Relaxed structures: Cmcm NiB(110) on P63mc MoN(10-11)

4 cells of NiB(110) on 1 of MoN(10-11), with [001] along [1-210]; the film is strained by −3.1% and −4.5% in the plane and +4.6% along its normal. The learned potential PET-MAD placed the film on the substrate, for up to three pairs of terminations. DFT then relaxed up to 6 Å on each side of the interface, with the rest of the substrate held and the rest of the film rigid, and the same atoms of each slab alone.

The interface (32 B, 32 Mo, 32 N and 32 Ni atoms), relaxed in r2SCAN+rVV10:
128
Lattice="5.7333 0 0 2.8667 7.512 0 0 0 38.4" pbc="T T F"
N 4.295 6.746 6.702
N 7.167 6.749 6.7
Mo 1.426 1.411 7.132
Mo 4.306 1.41 7.137
Mo 2.861 5.331 7.131
Mo 5.734 5.321 7.144
N 1.435 3.567 7.197
N 4.299 3.567 7.195
N 5.736 0.843 8.585
N 2.862 0.864 8.567
Mo 2.872 2.974 8.645
Mo 5.729 2.968 8.639
Mo 4.336 6.71 8.816
Mo 7.131 6.71 8.814
N 2.867 5.147 9.152
N 5.732 5.105 9.207
N 4.297 2.624 10.333
N 1.429 2.665 10.322
Mo 2.814 1.056 10.778
Mo 5.768 1.072 10.797
Mo 4.218 4.765 10.81
Mo 7.245 4.782 10.812
N 4.296 6.913 11.005
N 7.166 6.95 10.998
N 5.733 4.23 12.223
N 2.867 4.096 12.34
Mo 1.318 2.552 12.507
Mo 4.416 2.552 12.507
Mo 2.867 6.264 12.457
Mo 5.733 6.326 12.58
N 2.867 1.019 12.842
N 5.733 0.886 12.961
N 4.301 5.869 14.085
N 7.165 5.869 14.085
Mo 5.733 4.211 14.443
Mo 1.549 0.526 14.47
Mo 4.184 0.526 14.47
Mo 2.867 4.326 14.52
N 1.432 2.661 14.707
N 4.301 2.661 14.707
N 2.867 7.478 15.924
N 5.738 7.364 16.031
Mo 2.852 2.022 16.185
Mo 5.764 2.062 16.238
Mo 4.188 5.814 16.225
Mo 7.291 5.816 16.23
N 5.739 4.263 16.574
N 2.867 4.166 16.677
N 4.315 1.663 17.737
N 1.424 1.606 17.758
Mo 5.685 0.006 18.167
Mo 2.916 0.076 18.203
Mo 7.059 3.849 18.228
Mo 4.389 3.862 18.235
N 4.295 5.942 18.496
N 7.174 5.907 18.495
N 2.862 3.279 19.602
N 5.731 3.199 19.748
Mo 1.469 1.589 19.836
Mo 4.286 1.59 19.842
Mo 2.893 5.333 20.133
Mo 5.715 5.346 20.072
N 5.733 0.124 20.232
N 2.876 0.08 20.262
Ni 4.291 7.18 21.596
Ni 7.185 7.178 21.601
Ni 1.416 3.392 21.66
Ni 4.336 3.389 21.665
B 4.311 5.265 22.171
B 7.163 5.266 22.183
B 1.441 1.529 22.381
B 4.307 1.529 22.383
B 2.873 2.438 22.687
B 2.873 6.186 22.66
B 5.736 6.19 22.664
B 5.742 2.43 22.756
Ni 2.87 0.537 23.533
Ni 5.737 0.535 23.543
Ni 2.869 4.301 23.504
Ni 5.737 4.303 23.526
Ni 4.304 6.174 24.343
Ni 7.171 6.173 24.345
Ni 1.441 2.439 24.401
Ni 4.301 2.439 24.402
B 1.436 0.493 25.172
B 4.303 0.495 25.173
B 4.301 4.268 25.16
B 7.17 4.267 25.161
B 2.869 1.419 25.538
B 5.736 1.422 25.54
B 2.869 5.174 25.523
B 5.736 5.175 25.528
Ni 2.869 3.256 26.348
Ni 5.735 3.257 26.35
Ni 2.868 7.001 26.332
Ni 5.735 7.002 26.332
Ni 1.435 1.385 27.189
Ni 4.302 1.385 27.189
Ni 4.302 5.141 27.189
Ni 7.168 5.141 27.189
B 1.432 3.225 27.989
B 4.299 3.225 27.989
B 4.299 6.981 27.989
B 7.165 6.981 27.989
B 2.866 0.402 28.357
B 5.732 0.402 28.357
B 2.866 4.158 28.357
B 5.732 4.158 28.357
Ni 2.866 2.248 29.142
Ni 5.733 2.248 29.142
Ni 2.866 6.004 29.142
Ni 5.733 6.004 29.142
Ni 1.433 0.358 29.974
Ni 4.3 0.358 29.974
Ni 4.3 4.114 29.974
Ni 7.166 4.114 29.974
B 1.431 2.248 30.889
B 4.298 2.248 30.889
B 4.298 6.004 30.889
B 7.165 6.004 30.889
B 2.864 3.199 31.16
B 5.73 3.199 31.16
B 2.864 6.955 31.16
B 5.73 6.955 31.16
Ni 2.865 1.285 31.761
Ni 5.731 1.285 31.761
Ni 2.865 5.041 31.761
Ni 5.731 5.041 31.761

The strained slab of Cmcm NiB(110) alone (32 B and 32 Ni atoms), relaxed in r2SCAN+rVV10:
64
Lattice="5.7333 0 0 2.8667 7.512 0 0 0 23.04" pbc="T T F"
Ni 1.434 3.368 6.46
Ni 4.301 3.368 6.46
Ni 4.301 7.124 6.46
Ni 7.167 7.124 6.46
B 1.435 1.461 7.108
B 4.302 1.461 7.108
B 4.302 5.217 7.108
B 7.169 5.217 7.108
B 2.87 2.388 7.323
B 5.737 2.388 7.323
B 2.87 6.144 7.323
B 5.737 6.144 7.323
Ni 2.866 0.525 8.249
Ni 5.733 0.525 8.249
Ni 2.866 4.281 8.249
Ni 5.733 4.281 8.249
Ni 1.44 2.396 9.114
Ni 4.307 2.396 9.114
Ni 4.307 6.152 9.114
Ni 7.173 6.152 9.114
B 1.439 0.473 9.919
B 4.306 0.473 9.919
B 4.306 4.229 9.919
B 7.172 4.229 9.919
B 2.872 1.395 10.268
B 5.739 1.395 10.268
B 2.872 5.151 10.268
B 5.739 5.151 10.268
Ni 2.878 3.229 11.09
Ni 5.744 3.229 11.09
Ni 2.878 6.985 11.09
Ni 5.744 6.985 11.09
Ni 1.444 1.362 11.936
Ni 4.31 1.362 11.936
Ni 4.31 5.118 11.936
Ni 7.177 5.118 11.936
B 1.441 3.203 12.736
B 4.307 3.203 12.736
B 4.307 6.959 12.736
B 7.174 6.959 12.736
B 2.874 0.379 13.104
B 5.741 0.379 13.104
B 2.874 4.135 13.104
B 5.741 4.135 13.104
Ni 2.875 2.225 13.89
Ni 5.742 2.225 13.89
Ni 2.875 5.981 13.89
Ni 5.742 5.981 13.89
Ni 1.442 0.336 14.721
Ni 4.308 0.336 14.721
Ni 4.308 4.092 14.721
Ni 7.175 4.092 14.721
B 1.44 2.225 15.636
B 4.306 2.225 15.636
B 4.306 5.981 15.636
B 7.173 5.981 15.636
B 2.872 3.176 15.907
B 5.739 3.176 15.907
B 2.872 6.932 15.907
B 5.739 6.932 15.907
Ni 2.873 1.262 16.508
Ni 5.74 1.262 16.508
Ni 2.873 5.018 16.508
Ni 5.74 5.018 16.508
